Relaxed structures: P63/mmc PtSb(10-10) on Fm-3m NaH(100)

3 cells of PtSb(10-10) on 6 of NaH(100), with [1-21-3] along [011]; the film is strained by +2.9% and −4.2% in the plane and +1.0% along its normal. The learned potential PET-MAD placed the film on the substrate, for up to three pairs of terminations. DFT then relaxed up to 6 Å on each side of the interface, with the rest of the substrate held and the rest of the film rigid, and the same atoms of each slab alone.

The interface (48 H, 48 Na, 24 Pt and 24 Sb atoms), relaxed in r2SCAN+rVV10:
144
Lattice="6.7302 0 0 0 10.0954 0 0 0 46.08" pbc="T T F"
H 3.363 0.004 6.788
H 6.728 0.004 6.788
Na 1.685 1.683 6.81
Na 5.05 1.683 6.81
H 3.363 3.369 6.788
H 6.728 3.369 6.788
Na 1.685 5.048 6.81
Na 5.05 5.048 6.81
H 3.363 6.734 6.788
H 6.728 6.734 6.788
Na 1.685 8.413 6.81
Na 5.05 8.413 6.81
Na 0.01 0.007 9.178
Na 3.375 0.007 9.178
H 1.685 1.69 9.184
H 5.051 1.69 9.184
Na 0.01 3.372 9.178
Na 3.375 3.372 9.178
H 1.685 5.055 9.184
H 5.051 5.055 9.184
Na 0.01 6.737 9.178
Na 3.375 6.737 9.178
H 1.685 8.42 9.184
H 5.051 8.42 9.184
H 0 0 11.552
H 3.365 0 11.552
Na 1.683 1.683 11.552
Na 5.048 1.683 11.552
H 0 3.365 11.552
H 3.365 3.365 11.552
Na 1.683 5.048 11.552
Na 5.048 5.048 11.552
H 0 6.73 11.552
H 3.365 6.73 11.552
Na 1.683 8.413 11.552
Na 5.048 8.413 11.552
Na 0 0 13.932
Na 3.365 0 13.932
H 1.683 1.683 13.932
H 5.048 1.683 13.932
Na 0 3.365 13.932
Na 3.365 3.365 13.932
H 1.683 5.048 13.932
H 5.048 5.048 13.932
Na 0 6.73 13.932
Na 3.365 6.73 13.932
H 1.683 8.413 13.932
H 5.048 8.413 13.932
H 0 0 16.311
H 3.365 0 16.311
Na 1.683 1.683 16.311
Na 5.048 1.683 16.311
H 0 3.365 16.311
H 3.365 3.365 16.311
Na 1.683 5.048 16.311
Na 5.048 5.048 16.311
H 0 6.73 16.311
H 3.365 6.73 16.311
Na 1.683 8.413 16.311
Na 5.048 8.413 16.311
Na 0 0 18.691
Na 3.365 0 18.691
H 1.683 1.683 18.691
H 5.048 1.683 18.691
Na 0 3.365 18.691
Na 3.365 3.365 18.691
H 1.683 5.048 18.691
H 5.048 5.048 18.691
Na 0 6.73 18.691
Na 3.365 6.73 18.691
H 1.683 8.413 18.691
H 5.048 8.413 18.691
Na 5.019 1.694 20.976
H 3.38 3.336 21.014
H 3.371 6.76 21.044
H 3.38 0.036 21.124
H 6.697 0.066 21.111
Na 1.702 1.7 21.144
H 6.699 3.333 21.087
Na 5.014 5.033 21.093
Na 1.714 5.051 21.082
H 6.714 6.722 21.076
Na 1.639 8.417 21.07
Na 5.078 8.439 21.111
H 1.65 8.406 23.34
Na 0.07 3.449 23.352
H 5.006 4.995 23.415
H 1.683 5.126 23.383
Na 3.4 6.734 23.372
H 5.049 8.5 23.433
H 1.651 1.705 23.501
Na 3.238 9.997 23.501
Na 6.706 6.734 23.613
Na 0.117 9.98 23.84
Na 3.198 3.655 24.259
H 4.87 1.571 24.367
Sb 4.714 1.188 26.213
Sb 0.211 4.453 26.288
Sb 2.467 7.748 26.259
Pt 2.491 0.172 27.376
Pt 0.239 1.873 27.44
Pt 4.706 3.607 27.467
Pt 2.456 5.228 27.505
Pt 0.244 6.939 27.464
Pt 4.696 8.543 27.5
Sb 2.446 2.713 28.596
Sb 4.723 6.09 28.597
Sb 0.256 9.462 28.561
Sb 5.848 2.759 29.783
Sb 1.351 6.123 29.805
Sb 3.593 9.487 29.76
Pt 5.848 0.253 31.003
Pt 3.593 1.891 31.016
Pt 1.372 3.597 30.982
Pt 5.835 5.275 31.025
Pt 3.61 6.974 30.995
Pt 1.335 8.65 30.968
Sb 1.355 1.073 32.228
Sb 3.598 4.438 32.228
Sb 5.841 7.803 32.228
Sb 4.72 1.073 33.374
Sb 0.234 4.438 33.374
Sb 2.477 7.803 33.374
Pt 2.48 0.227 34.606
Pt 0.232 1.916 34.607
Pt 4.723 3.592 34.606
Pt 2.475 5.281 34.607
Pt 0.236 6.957 34.606
Pt 4.719 8.646 34.607
Sb 2.477 2.753 35.812
Sb 4.721 6.119 35.812
Sb 0.234 9.484 35.812
Sb 5.843 2.752 37.033
Sb 1.356 6.117 37.033
Sb 3.599 9.482 37.033
Pt 5.873 0.24 38.126
Pt 3.571 1.89 38.123
Pt 1.386 3.605 38.126
Pt 5.814 5.255 38.123
Pt 3.629 6.97 38.126
Pt 1.327 8.62 38.123
Sb 1.357 1.068 39.398
Sb 3.6 4.433 39.398
Sb 5.844 7.798 39.398

The strained slab of P63/mmc PtSb(10-10) alone (24 Pt and 24 Sb atoms), relaxed in r2SCAN+rVV10:
48
Lattice="6.7302 0 0 0 10.0954 0 0 0 26.88" pbc="T T F"
Sb 4.698 1.116 6.872
Sb 0.212 4.481 6.872
Sb 2.455 7.846 6.872
Pt 2.483 0.289 8.125
Pt 0.184 1.939 8.127
Pt 4.726 3.654 8.125
Pt 2.427 5.304 8.127
Pt 0.24 7.019 8.125
Pt 4.671 8.669 8.127
Sb 2.455 2.797 9.201
Sb 4.698 6.162 9.201
Sb 0.211 9.527 9.201
Sb 5.82 2.799 10.44
Sb 1.333 6.165 10.44
Sb 3.577 9.53 10.44
Pt 5.832 0.281 11.636
Pt 3.564 1.954 11.636
Pt 1.346 3.646 11.636
Pt 5.808 5.319 11.636
Pt 3.589 7.011 11.636
Pt 1.321 8.684 11.636
Sb 1.333 1.118 12.866
Sb 3.576 4.483 12.866
Sb 5.819 7.849 12.866
Sb 4.699 1.118 14.013
Sb 0.212 4.483 14.013
Sb 2.455 7.848 14.013
Pt 2.458 0.272 15.244
Pt 0.21 1.962 15.246
Pt 4.701 3.637 15.244
Pt 2.454 5.327 15.246
Pt 0.214 7.002 15.244
Pt 4.697 8.692 15.246
Sb 2.456 2.799 16.451
Sb 4.699 6.164 16.451
Sb 0.212 9.529 16.451
Sb 5.821 2.797 17.671
Sb 1.334 6.162 17.671
Sb 3.577 9.527 17.671
Pt 5.851 0.285 18.765
Pt 3.549 1.935 18.761
Pt 1.364 3.65 18.765
Pt 5.792 5.301 18.761
Pt 3.607 7.015 18.765
Pt 1.306 8.666 18.761
Sb 1.335 1.114 20.037
Sb 3.578 4.479 20.037
Sb 5.822 7.844 20.037
